Relaxed structures: P63/m Nb3S4(10-10) on Im-3m Fe(110)

2 cells of Nb3S4(10-10) on 12 of Fe(110), with [0001] along [1-12]; the film is strained by +3.3% and +3.2% in the plane and −2.4% along its normal. The learned potential PET-MAD placed the film on the substrate, for up to three pairs of terminations. DFT then relaxed up to 6 Å on each side of the interface, with the rest of the substrate held and the rest of the film rigid, and the same atoms of each slab alone.

The interface (72 Fe, 24 Nb and 32 S atoms), relaxed in r2SCAN+rVV10:
128
Lattice="0 6.9932 0 -9.8899 0 0 0 0 40.32" pbc="T T F"
Fe -9.066 1.165 6.959
Fe -6.593 1.165 6.959
Fe -4.121 1.165 6.959
Fe -1.648 1.165 6.959
Fe -7.417 3.497 6.959
Fe -4.945 3.497 6.959
Fe -2.473 3.497 6.959
Fe 0 3.497 6.959
Fe -8.242 5.828 6.959
Fe -5.769 5.828 6.959
Fe -3.297 5.828 6.959
Fe -0.824 5.828 6.959
Fe -7.417 0 8.978
Fe -4.945 0 8.978
Fe -2.473 0 8.978
Fe 0 0 8.978
Fe -8.242 2.331 8.978
Fe -5.769 2.331 8.978
Fe -3.297 2.331 8.978
Fe -0.824 2.331 8.978
Fe -9.066 4.662 8.978
Fe -6.593 4.662 8.978
Fe -4.121 4.662 8.978
Fe -1.648 4.662 8.978
Fe -9.066 1.165 10.997
Fe -6.593 1.165 10.997
Fe -4.121 1.165 10.997
Fe -1.648 1.165 10.997
Fe -7.417 3.497 10.997
Fe -4.945 3.497 10.997
Fe -2.473 3.497 10.997
Fe 0 3.497 10.997
Fe -8.242 5.828 10.997
Fe -5.769 5.828 10.997
Fe -3.297 5.828 10.997
Fe -0.824 5.828 10.997
Fe -8.23 2.32 13.011
Fe -5.757 2.33 13.007
Fe -3.285 2.327 13.008
Fe -0.808 2.33 13.008
Fe -9.062 4.65 13.008
Fe -6.583 4.658 13.012
Fe -4.11 4.654 13.008
Fe -1.636 4.659 13.011
Fe -9.885 6.99 13.012
Fe -7.413 6.983 13.008
Fe -4.942 6.983 13.006
Fe -2.468 6.987 13.005
Fe -9.06 1.137 15.048
Fe -4.111 1.145 15.017
Fe -6.574 1.154 15.001
Fe -1.627 1.16 15.001
Fe -9.863 3.474 15.026
Fe -7.39 3.486 15.036
Fe -4.911 3.49 15.021
Fe -2.438 3.486 15.023
Fe -8.242 5.793 15.006
Fe -5.744 5.815 15.031
Fe -3.278 5.806 15.005
Fe -0.808 5.819 15.041
Fe -7.415 6.941 16.901
Fe -8.195 2.248 17.03
Fe -5.712 2.312 16.981
Fe -3.246 2.328 16.999
Fe -2.492 6.983 16.957
Fe -0.792 2.292 17.082
Fe -9.034 4.603 17.052
Fe -4 4.648 17.09
Fe -1.583 4.64 17.063
Fe -6.537 4.652 17.076
Fe -4.936 6.977 17.123
Fe -0.044 6.947 17.151
S -7.01 2.883 18.906
S -4.002 1.151 19.019
S -6.953 6.33 18.969
S -0.448 1.138 19.183
S -0.284 4.629 19.197
S -4.179 4.632 19.312
Nb -2.205 3.075 19.462
Nb -2.178 6.181 19.486
Nb -7.735 1.112 20.495
Nb -7.728 4.625 20.516
Nb -5.387 2.856 20.746
Nb -5.362 6.399 20.776
Nb -1.137 1.129 21.604
Nb -1.126 4.625 21.608
S -2.907 2.864 21.827
S -2.901 6.39 21.846
S -9.068 2.868 21.876
S -9.066 6.374 21.881
S -6.108 1.137 22.343
S -6.077 4.623 22.346
Nb -8.401 1.123 23.674
Nb -8.401 4.62 23.674
S -0.938 1.127 24.181
S -0.938 4.623 24.181
S -7.322 2.882 25.043
S -7.322 6.379 25.043
Nb -9.748 2.886 25.552
Nb -9.748 6.383 25.552
S -2.112 2.9 26.939
S -2.112 6.397 26.939
S -9.057 1.126 27.355
S -5.301 1.157 27.39
S -9.057 4.623 27.355
S -5.301 4.653 27.39
Nb -7.063 2.893 27.621
Nb -7.063 6.389 27.621
Nb -2.812 1.148 28.524
Nb -2.812 4.644 28.524
Nb -0.51 2.892 28.809
Nb -0.51 6.388 28.809
Nb -6.152 1.146 29.694
Nb -6.152 4.643 29.694
S -7.914 2.894 29.936
S -7.914 6.391 29.936
S -4.151 2.894 29.972
S -4.151 6.39 29.972
S -1.22 1.143 30.404
S -1.22 4.64 30.404
Nb -3.446 1.147 31.809
Nb -3.446 4.643 31.809
S -5.931 1.146 32.289
S -5.931 4.642 32.289
S -2.385 2.897 33.255
S -2.385 6.393 33.255
Nb -4.703 2.896 33.491
Nb -4.703 6.393 33.491

The strained slab of P63/m Nb3S4(10-10) alone (24 Nb and 32 S atoms), relaxed in r2SCAN+rVV10:
56
Lattice="0 6.9932 0 -9.8899 0 0 0 0 28" pbc="T T F"
S -6.949 2.834 6.721
S -6.949 6.33 6.721
S -3.901 1.085 6.966
S -3.901 4.582 6.965
S -0.38 1.086 7.078
S -0.38 4.583 7.078
Nb -2.111 2.834 7.511
Nb -2.111 6.331 7.511
Nb -7.72 1.085 8.26
Nb -7.718 4.581 8.261
Nb -5.23 2.835 8.442
Nb -5.23 6.327 8.442
Nb -1.044 1.085 9.492
Nb -1.044 4.582 9.492
S -8.946 2.834 9.713
S -8.946 6.331 9.713
S -2.815 2.834 9.817
S -2.815 6.33 9.817
S -5.997 1.084 9.998
S -5.997 4.581 10.001
Nb -8.182 1.083 11.516
Nb -8.182 4.58 11.516
S -0.719 1.087 12.023
S -0.719 4.583 12.023
S -7.103 2.842 12.885
S -7.103 6.339 12.885
Nb -9.529 2.846 13.394
Nb -9.529 6.343 13.394
S -1.892 2.86 14.782
S -1.892 6.357 14.782
S -8.837 1.086 15.198
S -5.081 1.117 15.232
S -8.837 4.583 15.198
S -5.081 4.613 15.232
Nb -6.843 2.853 15.463
Nb -6.843 6.349 15.463
Nb -2.592 1.108 16.366
Nb -2.592 4.604 16.366
Nb -0.29 2.852 16.652
Nb -0.29 6.348 16.652
Nb -5.933 1.106 17.536
Nb -5.933 4.603 17.536
S -7.694 2.854 17.778
S -3.931 2.854 17.814
S -7.694 6.351 17.778
S -3.931 6.35 17.814
S -1 1.103 18.247
S -1 4.6 18.247
Nb -3.226 1.107 19.651
Nb -3.226 4.603 19.651
S -5.711 1.106 20.132
S -5.711 4.602 20.132
S -2.166 2.857 21.097
S -2.166 6.353 21.097
Nb -4.483 2.856 21.333
Nb -4.483 6.353 21.333

The interface (72 Fe, 24 Nb and 32 S atoms), relaxed in r2SCAN+rVV10:
128
Lattice="0 6.9932 0 -9.8899 0 0 0 0 40.32" pbc="T T F"
Fe -9.066 1.165 6.718
Fe -6.593 1.165 6.718
Fe -4.121 1.165 6.718
Fe -1.648 1.165 6.718
Fe -7.417 3.497 6.718
Fe -4.945 3.497 6.718
Fe -2.473 3.497 6.718
Fe 0 3.497 6.718
Fe -8.242 5.828 6.718
Fe -5.769 5.828 6.718
Fe -3.297 5.828 6.718
Fe -0.824 5.828 6.718
Fe -7.417 0 8.737
Fe -4.945 0 8.737
Fe -2.473 0 8.737
Fe 0 0 8.737
Fe -8.242 2.331 8.737
Fe -5.769 2.331 8.737
Fe -3.297 2.331 8.737
Fe -0.824 2.331 8.737
Fe -9.066 4.662 8.737
Fe -6.593 4.662 8.737
Fe -4.121 4.662 8.737
Fe -1.648 4.662 8.737
Fe -9.066 1.165 10.755
Fe -6.593 1.165 10.755
Fe -4.121 1.165 10.755
Fe -1.648 1.165 10.755
Fe -7.417 3.497 10.755
Fe -4.945 3.497 10.755
Fe -2.473 3.497 10.755
Fe 0 3.497 10.755
Fe -8.242 5.828 10.755
Fe -5.769 5.828 10.755
Fe -3.297 5.828 10.755
Fe -0.824 5.828 10.755
Fe -9.874 0.017 12.735
Fe -0.83 2.331 12.742
Fe -9.047 4.67 12.746
Fe -1.658 4.652 12.732
Fe -7.4 0.01 12.774
Fe -8.227 2.339 12.77
Fe -5.771 2.324 12.801
Fe -3.313 2.314 12.764
Fe -4.131 4.646 12.783
Fe -6.585 4.659 12.79
Fe -4.946 6.982 12.795
Fe -2.48 6.983 12.759
Fe -1.669 1.15 14.738
Fe -9.877 3.498 14.703
Fe -2.497 3.484 14.737
Fe -0.813 5.828 14.662
Fe -9.055 1.187 14.755
Fe -4.129 1.165 14.817
Fe -7.4 3.488 14.823
Fe -4.953 3.488 14.847
Fe -5.772 5.811 14.839
Fe -3.307 5.836 14.797
Fe -8.21 5.857 14.771
Fe -6.597 1.145 14.867
Fe -1.615 4.698 16.599
Fe -0.069 6.939 16.608
Fe -0.865 2.383 16.661
Fe -9.018 4.661 16.68
Fe -8.306 2.317 16.849
Fe -3.28 2.337 16.831
Fe -4.064 4.667 16.841
Fe -4.943 6.98 16.784
Fe -5.756 2.347 16.888
Fe -6.556 4.688 16.925
Fe -2.44 6.984 16.875
Fe -7.501 0 17.006
Nb -0.207 1.23 18.798
Nb -0.502 4.767 18.796
S -7.868 4.758 18.926
S -7.635 1.305 19.084
S -1.353 2.949 20.112
S -1.407 6.557 20.106
Nb -8.743 3.049 20.565
Nb -8.762 6.499 20.554
S -6.502 3.046 21.939
S -6.509 6.514 21.933
S -9.454 4.772 22.349
S -9.427 1.268 22.354
S -3.327 1.278 22.4
S -3.302 4.772 22.392
Nb -1.552 3.002 22.656
Nb -1.557 6.542 22.654
Nb -5.785 1.279 23.532
Nb -5.779 4.779 23.542
Nb -8.126 3.017 23.819
Nb -8.123 6.514 23.819
Nb -2.473 1.278 24.731
Nb -2.473 4.775 24.731
S -4.462 3.038 24.992
S -0.707 3.014 24.961
S -4.462 6.535 24.992
S -0.707 6.511 24.961
S -7.406 1.264 25.408
S -7.406 4.76 25.408
Nb -5.164 1.284 26.799
Nb -5.164 4.781 26.799
S -2.737 1.288 27.307
S -2.737 4.784 27.307
S -6.243 3.043 28.168
S -6.243 6.539 28.168
Nb -3.817 3.047 28.677
Nb -3.817 6.544 28.677
S -1.647 3.041 30.177
S -1.647 6.537 30.177
S -8.38 1.292 30.369
S -8.38 4.789 30.369
S -4.612 1.293 30.48
S -4.612 4.79 30.48
Nb -6.598 3.039 30.686
Nb -6.598 6.536 30.686
Nb -0.967 1.291 31.788
Nb -0.967 4.788 31.788
Nb -3.342 3.045 31.952
Nb -3.342 6.542 31.952
Nb -7.671 1.298 32.639
Nb -7.671 4.795 32.639
S -5.95 3.045 33.09
S -5.95 6.541 33.09
S -9.478 3.041 33.192
S -9.478 6.538 33.192
S -2.669 1.297 33.525
S -2.669 4.794 33.525

The strained slab of P63/m Nb3S4(10-10) alone (24 Nb and 32 S atoms), relaxed in r2SCAN+rVV10:
56
Lattice="0 6.9932 0 -9.8899 0 0 0 0 28" pbc="T T F"
Nb -9.534 1.275 6.618
Nb -9.534 4.772 6.618
S -7.202 1.275 6.896
S -7.202 4.772 6.896
S -0.866 3.024 7.822
S -0.866 6.521 7.822
Nb -8.276 3.023 8.32
Nb -8.276 6.52 8.32
S -6.035 3.027 9.776
S -6.035 6.524 9.776
S -8.979 1.273 10.171
S -2.838 1.278 10.201
S -8.979 4.77 10.171
S -2.838 4.775 10.201
Nb -1.083 3.025 10.451
Nb -1.083 6.522 10.451
Nb -5.304 1.278 11.364
Nb -5.304 4.775 11.364
Nb -7.649 3.016 11.648
Nb -7.649 6.513 11.648
Nb -2.001 1.278 12.54
Nb -2.001 4.774 12.54
S -3.99 3.038 12.801
S -0.236 3.013 12.771
S -3.99 6.535 12.801
S -0.236 6.51 12.771
S -6.934 1.263 13.217
S -6.934 4.76 13.217
Nb -4.692 1.284 14.608
Nb -4.692 4.78 14.608
S -2.265 1.287 15.116
S -2.265 4.784 15.116
S -5.771 3.042 15.977
S -5.771 6.539 15.977
Nb -3.345 3.046 16.486
Nb -3.345 6.543 16.486
S -1.175 3.04 17.986
S -1.175 6.537 17.986
S -7.908 1.292 18.178
S -7.908 4.788 18.178
S -4.14 1.293 18.29
S -4.14 4.789 18.29
Nb -6.126 3.039 18.495
Nb -6.126 6.535 18.495
Nb -0.496 1.291 19.597
Nb -0.496 4.787 19.597
Nb -2.871 3.044 19.761
Nb -2.871 6.541 19.761
Nb -7.2 1.298 20.448
Nb -7.2 4.794 20.448
S -5.478 3.044 20.9
S -5.478 6.541 20.9
S -9.006 3.041 21.001
S -9.006 6.537 21.001
S -2.197 1.297 21.334
S -2.197 4.793 21.334
